Relaxed structures: Pm-3m NbO(100) on Fm-3m Co2MnSn(100)

1 cell of NbO(100) on 1 of Co2MnSn(100), with [001] along [011]; the film is strained by −0.3% and −0.3% in the plane and +0.2% along its normal. The learned potential PET-MAD placed the film on the substrate, for up to three pairs of terminations. DFT then relaxed up to 6 Å on each side of the interface, with the rest of the substrate held and the rest of the film rigid, and the same atoms of each slab alone.

The interface (8 Co, 4 Mn, 9 Nb, 9 O and 4 Sn atoms), relaxed in r2SCAN+rVV10:
34
Lattice="4.197 0 0 0 4.197 0 0 0 35.84" pbc="T T F"
Mn 0 0 6.59
Sn 2.099 2.099 6.59
Co 2.099 0 8.074
Co 0 2.099 8.074
Sn 0 0 9.558
Mn 2.099 2.099 9.558
Co 2.099 0 11.041
Co 0 2.099 11.041
Mn 0 0 12.526
Sn 2.098 2.099 12.527
Co 2.098 0 14.011
Co 4.196 2.099 14.021
Sn 0 0.001 15.481
Mn 2.098 2.099 15.499
Co 4.196 2.1 16.998
Co 2.098 0.001 17.131
Nb 4.195 0.001 18.694
Nb 2.096 2.1 18.688
O 4.195 2.099 18.963
O 4.195 0 20.826
O 2.096 2.1 20.829
Nb 2.096 0.001 20.852
Nb 4.194 0 22.925
Nb 2.096 2.099 22.923
O 4.194 2.099 22.898
Nb 2.099 0.004 24.958
O 2.09 2.103 25.029
O 4.195 4.192 25.029
O 4.195 2.098 27.052
Nb 4.192 0 27.224
Nb 2.098 2.078 27.224
Nb 2.099 0.007 29.119
O 2.094 2.097 29.25
O 4.192 4.193 29.248

The strained slab of Pm-3m NbO(100) alone (9 Nb and 9 O atoms), relaxed in r2SCAN+rVV10:
18
Lattice="4.197 0 0 0 4.197 0 0 0 25.6" pbc="T T F"
O 4.193 2.107 7.473
Nb 4.191 0.007 7.854
Nb 2.093 2.102 7.851
Nb 2.094 0.007 9.808
O 4.193 0.004 9.893
O 2.092 2.105 9.892
O 4.193 2.103 11.927
Nb 4.189 0.004 12.037
Nb 2.094 2.104 12.035
Nb 2.096 0.008 14.049
O 4.192 0 14.121
O 2.087 2.108 14.121
O 4.193 2.103 16.144
Nb 4.189 0.004 16.316
Nb 2.095 2.083 16.316
Nb 2.097 0.012 18.211
O 4.189 0.001 18.339
O 2.091 2.101 18.342

The interface (8 Co, 4 Mn, 9 Nb, 9 O and 4 Sn atoms), relaxed in r2SCAN+rVV10:
34
Lattice="4.197 0 0 0 4.197 0 0 0 35.84" pbc="T T F"
Co 2.099 0 6.502
Co 0 2.099 6.502
Sn 0 0 7.986
Mn 2.099 2.099 7.986
Co 2.099 0 9.47
Co 0 2.099 9.47
Mn 0 0 10.954
Sn 2.099 2.099 10.954
Co 2.099 0.001 12.425
Co 4.195 2.098 12.425
Sn 0 0 13.889
Mn 2.096 2.099 13.899
Co 2.098 0.002 15.405
Co 4.191 2.099 15.406
Mn 4.194 0 16.816
Sn 2.093 2.1 16.824
Nb 2.093 0.002 18.847
Nb 4.192 2.099 18.847
O 4.191 0.001 19.058
O 2.092 0.002 20.975
Nb 2.092 2.1 20.973
O 4.191 2.099 20.974
O 4.19 0 23.025
Nb 2.092 0 23.063
Nb 4.19 2.098 23.063
Nb 2.095 2.103 25.097
O 2.086 0.005 25.168
O 4.191 2.094 25.168
O 4.191 0 27.191
Nb 4.188 2.099 27.363
Nb 2.094 4.177 27.363
Nb 2.095 2.106 29.258
O 4.188 2.095 29.387
O 2.09 4.196 29.389
